Relaxed crystal structures

Li5Fe7O3F13 (P1), relaxed in r2SCAN+U:
{"group": "P1", "cell": {"a": 6.076, "b": 6.065, "c": 10.574, "alpha": 90.22, "beta": 107.02, "gamma": 119.6}, "sites": [["Li", "1a", 0, 0, 0], ["Li", "1a", 0.0135, 0.5089, 0.4994], ["Li", "1a", 0.3654, 0.9431, 0.8082], ["Li", "1a", 0.7867, 0.399, 0.1297], ["Li", "1a", 0.8813, 0.9531, 0.3058], ["Fe", "1a", 0.3705, 0.9315, 0.3022], ["Fe", "1a", 0.385, 0.705, 0.066], ["Fe", "1a", 0.3715, 0.4512, 0.3034], ["Fe", "1a", 0.3637, 0.1854, 0.5653], ["Fe", "1a", 0.3752, 0.4266, 0.8063], ["Fe", "1a", 0.7967, 0.8589, 0.6437], ["Fe", "1a", 0.8694, 0.4392, 0.8096], ["O", "1a", 0.1805, 0.5978, 0.19], ["O", "1a", 0.1659, 0.0871, 0.6999], ["O", "1a", 0.6213, 0.5245, 0.6856], ["F", "1a", 0.1191, 0.3283, 0.9326], ["F", "1a", 0.1367, 0.8163, 0.932], ["F", "1a", 0.1358, 0.5773, 0.694], ["F", "1a", 0.1267, 0.07, 0.192], ["F", "1a", 0.1401, 0.8427, 0.4346], ["F", "1a", 0.1272, 0.3077, 0.4274], ["F", "1a", 0.5931, 0.7858, 0.9339], ["F", "1a", 0.5963, 0.3033, 0.4189], ["F", "1a", 0.636, 0.3073, 0.9371], ["F", "1a", 0.6162, 0.0536, 0.6927], ["F", "1a", 0.6501, 0.5945, 0.194], ["F", "1a", 0.6523, 0.0749, 0.1934], ["F", "1a", 0.647, 0.833, 0.4307]]}

LiCaFeF6 (P-31c), relaxed in r2SCAN+U:
{"group": "P-31c", "cell": {"a": 5.112, "c": 9.812}, "sites": [["Ca", "2b", 0, 0, 0], ["Li", "2c", "1/3", "2/3", 0.25], ["Fe", "2d", "2/3", "1/3", 0.25], ["F", "12i", 0.3611, 0.0106, 0.1395]]}

FeZrF6 (P-1), relaxed in r2SCAN+U:
{"group": "P-1", "cell": {"a": 5.455, "b": 5.484, "c": 5.694, "alpha": 90.63, "beta": 118.21, "gamma": 119.53}, "sites": [["Fe", "1a", 0, 0, 0], ["Zr", "1g", 0, 0.5, 0.5], ["F", "2i", 0.0872, 0.839, 0.7485], ["F", "2i", 0.0943, 0.747, 0.2574], ["F", "2i", 0.4901, 0.6527, 0.7446]]}

Cs2KFeF6 (Fm-3m), relaxed in r2SCAN+U:
{"group": "Fm-3m", "cell": {"a": 9.044}, "sites": [["Fe", "4a", 0, 0, 0], ["K", "4b", 0.5, 0.5, 0.5], ["Cs", "8c", 0.25, 0.25, 0.25], ["F", "24e", 0.2156, 0, 0]]}

Cs3FeI4F (Cm), relaxed in r2SCAN+U:
{"group": "Cm", "cell": {"a": 9.633, "b": 11.674, "c": 7.51, "beta": 106.61}, "sites": [["Cs", "2a", 0, 0, 0], ["Cs", "4b", 0.2151, 0.223, 0.553], ["Fe", "2a", 0.4543, 0, 0.0072], ["I", "2a", 0.4189, 0, 0.3543], ["I", "2a", 0.9115, 0, 0.4719], ["I", "4b", 0.1095, 0.3121, 0.985], ["F", "2a", 0.2686, 0, 0.8419]]}

FeSc4Br4F (P42/nnm), relaxed in r2SCAN+U:
{"group": "P4_2/nnm", "origin": 1, "cell": {"a": 10.943, "c": 15.899}, "sites": [["Fe", "8m", 0.0946, 0.0946, 0.0611], ["Sc", "8m", 0.134, 0.134, 0.8967], ["Sc", "8m", 0.1059, 0.1059, 0.2245], ["Sc", "16n", 0.3251, 0.1179, 0.0762], ["Br", "16n", 0.3954, 0.1285, 0.9085], ["Br", "8m", 0.3665, 0.3665, 0.0888], ["Br", "8l", 0.3685, 0.8685, 0.75], ["F", "8m", 0.0887, 0.0887, 0.7586]]}

Cs2BaFeI5F (Cm), relaxed in r2SCAN+U:
{"group": "Cm", "cell": {"a": 13.596, "b": 8.906, "c": 8.944, "beta": 129.56}, "sites": [["Cs", "2a", 0, 0, 0], ["Cs", "2a", 0.497, 0, 0.5408], ["Ba", "2a", 0.6844, 0, 0.2007], ["Fe", "2a", 0.2638, 0, 0.7801], ["I", "2a", 0.0078, 0, 0.574], ["I", "4b", 0.2364, 0.2349, 0.5218], ["I", "4b", 0.2856, 0.2361, 0.04], ["F", "2a", 0.4477, 0, 0.9313]]}

Cs2SrFeI5F (Cm), relaxed in r2SCAN+U:
{"group": "Cm", "cell": {"a": 10.252, "b": 12.484, "c": 7.979, "beta": 129.03}, "sites": [["Cs", "4b", 0, 0.2334, 0], ["Sr", "2a", 0.4385, 0, 0.4986], ["Fe", "2a", 0.019, 0, 0.5002], ["I", "2a", 0.2826, 0, 0.9858], ["I", "2a", 0.7392, 0, 0.0274], ["I", "2a", 0.791, 0, 0.5681], ["I", "4b", 0.0073, 0.2406, 0.4989], ["F", "2a", 0.1919, 0, 0.4665]]}

Cs2PbFeI5F (Cm), relaxed in r2SCAN+U:
{"group": "Cm", "cell": {"a": 10.341, "b": 12.401, "c": 7.949, "beta": 129.76}, "sites": [["Cs", "4b", 0, 0.2279, 0], ["Pb", "2a", 0.4453, 0, 0.4823], ["Fe", "2a", 0.0148, 0, 0.4848], ["I", "2a", 0.2775, 0, 0.9631], ["I", "2a", 0.7159, 0, 0.0038], ["I", "2a", 0.7851, 0, 0.5587], ["I", "4b", -0.0013, 0.2419, 0.4891], ["F", "2a", 0.1677, 0, 0.4269]]}

Cs2RbFeBr5F (Cm), relaxed in r2SCAN+U:
{"group": "Cm", "cell": {"a": 10.2, "b": 11.663, "c": 7.505, "beta": 129.46}, "sites": [["Cs", "4b", 0, 0.2275, 0], ["Rb", "2a", 0.4269, 0, 0.4745], ["Fe", "2a", 0.9937, 0, 0.4731], ["Br", "2a", 0.2611, 0, 0.9103], ["Br", "2a", 0.7341, 0, 0.0383], ["Br", "2a", 0.7963, 0, 0.566], ["Br", "4b", 0.0037, 0.2229, 0.4875], ["F", "2a", 0.1274, 0, 0.3801]]}

Cs3FeI5F (Pc), relaxed in r2SCAN+U:
{"group": "Pc", "cell": {"a": 9.09, "b": 8.88, "c": 14.198, "beta": 129.62}, "sites": [["Cs", "2a", 0, 0.163, 0], ["Cs", "2a", 0.4711, 0.1894, 0.5146], ["Cs", "2a", 0.6578, 0.3264, 0.1807], ["Fe", "2a", 0.2862, 0.2185, 0.801], ["I", "2a", 0.0715, 0.2854, 0.5594], ["I", "2a", 0.122, 0.4395, 0.8491], ["I", "2a", 0.4905, 0.0111, 0.2758], ["I", "2a", 0.5765, 0.4291, 0.8773], ["I", "2a", 0.993, -0.0004, 0.2445], ["F", "2a", 0.4249, 0.144, 0.961]]}

Cs3FeI4BrF (Pc), relaxed in r2SCAN+U:
{"group": "Pc", "cell": {"a": 9.161, "b": 8.896, "c": 13.839, "beta": 130.17}, "sites": [["Cs", "2a", 0, 0.1708, 0], ["Cs", "2a", 0.4474, 0.1903, 0.5182], ["Cs", "2a", 0.6609, 0.3218, 0.1873], ["Fe", "2a", 0.2728, 0.217, 0.793], ["Br", "2a", 0.083, 0.2635, 0.5644], ["I", "2a", 0.1087, 0.446, 0.836], ["I", "2a", 0.4885, 0.0177, 0.2842], ["I", "2a", 0.5658, 0.4253, 0.8712], ["I", "2a", 0.9754, 0.9939, 0.2355], ["F", "2a", 0.4057, 0.1483, 0.9588]]}

Cs3FeI3Br2F (Pc), relaxed in r2SCAN+U:
{"group": "Pc", "cell": {"a": 8.684, "b": 8.409, "c": 14.065, "beta": 127.95}, "sites": [["Cs", "2a", 0, 0.1872, 0], ["Cs", "2a", 0.4437, 0.1957, 0.5003], ["Cs", "2a", 0.6357, 0.3486, 0.1821], ["Fe", "2a", 0.2768, 0.2422, 0.8077], ["I", "2a", 0.0848, 0.3268, 0.5712], ["Br", "2a", 0.101, 0.4517, 0.8389], ["I", "2a", 0.4854, -0.0032, 0.2772], ["Br", "2a", 0.5641, 0.4337, 0.8919], ["I", "2a", 0.9663, 0.9911, 0.2329], ["F", "2a", 0.3925, 0.1561, 0.9623]]}

Cs3FeI2Br3F (Pc), relaxed in r2SCAN+U:
{"group": "Pc", "cell": {"a": 8.425, "b": 8.248, "c": 13.954, "beta": 124.55}, "sites": [["Cs", "2a", 0, 0.2014, 0], ["Cs", "2a", 0.4036, 0.1783, 0.4907], ["Cs", "2a", 0.6, 0.3594, 0.1793], ["Fe", "2a", 0.2706, 0.2722, 0.8102], ["Br", "2a", 0.1622, 0.3749, 0.6133], ["Br", "2a", 0.0767, 0.4881, 0.8308], ["I", "2a", 0.4834, -0.0218, 0.2811], ["Br", "2a", 0.5766, 0.4528, 0.9154], ["I", "2a", 0.947, 0.9544, 0.216], ["F", "2a", 0.3481, 0.1805, 0.9556]]}

Cs3FeI3Br2F (Pc), relaxed in r2SCAN+U:
{"group": "Pc", "cell": {"a": 9.007, "b": 8.816, "c": 13.716, "beta": 129.58}, "sites": [["Cs", "2a", 0, 0.1811, 0], ["Cs", "2a", 0.4649, 0.1843, 0.5228], ["Cs", "2a", 0.6667, 0.3376, 0.1817], ["Fe", "2a", 0.297, 0.2185, 0.7932], ["Br", "2a", 0.0938, 0.262, 0.563], ["I", "2a", 0.1365, 0.4523, 0.84], ["I", "2a", 0.4982, 1.0298, 0.2801], ["Br", "2a", 0.5665, 0.4023, 0.8551], ["I", "2a", 0.993, 0.9915, 0.2425], ["F", "2a", 0.4306, 0.1509, 0.9597]]}

Cs3FeI3Br2F (Pc), relaxed in r2SCAN+U:
{"group": "Pc", "cell": {"a": 9.104, "b": 8.521, "c": 13.603, "beta": 129.21}, "sites": [["Cs", "2a", 0, 0.1888, 0], ["Cs", "2a", 0.2646, 0.3098, 0.7014], ["Cs", "2a", 0.6161, 0.2309, 0.51], ["Fe", "2a", 0.8422, 0.2499, 0.2909], ["I", "2a", 0.0633, 0.0102, 0.283], ["I", "2a", 0.1506, 0.4576, 0.3872], ["I", "2a", 0.542, 0.0306, 0.2152], ["Br", "2a", 0.6757, 0.4711, 0.3125], ["Br", "2a", 0.6793, 0.3131, 0.0636], ["F", "2a", 0.9557, 0.1768, 0.4557]]}

Cs3FeI3Br2F (Pc), relaxed in HSE06:
{"group": "Pc", "cell": {"a": 9.089, "b": 8.616, "c": 13.68, "beta": 128.35}, "sites": [["Cs", "2a", 0, 0.1871, 0], ["Cs", "2a", 0.2677, 0.3069, 0.7058], ["Cs", "2a", 0.6058, 0.2197, 0.5093], ["Fe", "2a", 0.8477, 0.2544, 0.2988], ["I", "2a", 0.0586, 0.0132, 0.2815], ["I", "2a", 0.1535, 0.4554, 0.3932], ["I", "2a", 0.5481, 0.0347, 0.2222], ["Br", "2a", 0.6822, 0.4668, 0.3248], ["Br", "2a", 0.6921, 0.3205, 0.0786], ["F", "2a", 0.9605, 0.1771, 0.4587]]}

Cs3FeI3Br2F (P1), relaxed in r2SCAN+U:
{"group": "P1", "cell": {"a": 10.387, "b": 8.205, "c": 12.272, "alpha": 82.75, "beta": 117.39, "gamma": 94.33}, "sites": [["Cs", "1a", 0.944, 0.19, 0.953], ["Cs", "1a", -0.183, 1.0294, 0.3073], ["Cs", "1a", 0.168, 0.2525, 0.6268], ["Cs", "1a", 0.2116, 0.6725, 0.1842], ["Cs", "1a", 0.6231, 0.3126, 0.5007], ["Cs", "1a", 0.5183, 0.6397, -0.0769], ["Fe", "1a", 0.8629, 0.5129, 0.3203], ["Fe", "1a", 0.9065, 0.7524, 0.8097], ["F", "1a", 0.8603, 0.3256, 0.4278], ["F", "1a", 0.9823, 0.8388, 0.9628], ["Br", "1a", 0.8515, 0.4591, 0.1235], ["Br", "1a", 0.8883, 0.9872, 0.6527], ["Br", "1a", 0.6214, 0.641, 0.2597], ["Br", "1a", 0.6967, 0.5612, 0.7428], ["I", "1a", 0.0976, 0.6927, 0.4474], ["I", "1a", 0.1275, 0.552, 0.8475], ["I", "1a", 0.3779, 1.1439, 0.1554], ["I", "1a", 0.4718, 1.1088, -0.0291], ["I", "1a", 0.2138, 1.197, 0.3326], ["I", "1a", 0.5481, 0.0524, 0.7563]]}

Cs3FeI3Br2F (Pc), relaxed in r2SCAN+U:
{"group": "Pc", "cell": {"a": 8.448, "b": 8.997, "c": 13.74, "beta": 128.31}, "sites": [["Cs", "2a", 0, 0.1954, 0], ["Cs", "2a", 0.1527, 0.3073, 0.6671], ["Cs", "2a", 0.5039, 0.1314, 0.477], ["Fe", "2a", 0.779, 0.1997, 0.2815], ["Br", "2a", -0.0182, -0.0003, 0.2555], ["I", "2a", 0.0855, 0.4117, 0.3625], ["Br", "2a", 0.4988, -0.0024, 0.223], ["I", "2a", 0.5931, 0.4221, 0.3216], ["I", "2a", 0.5637, 0.284, 0.0368], ["F", "2a", 0.9146, 0.131, 0.4454]]}
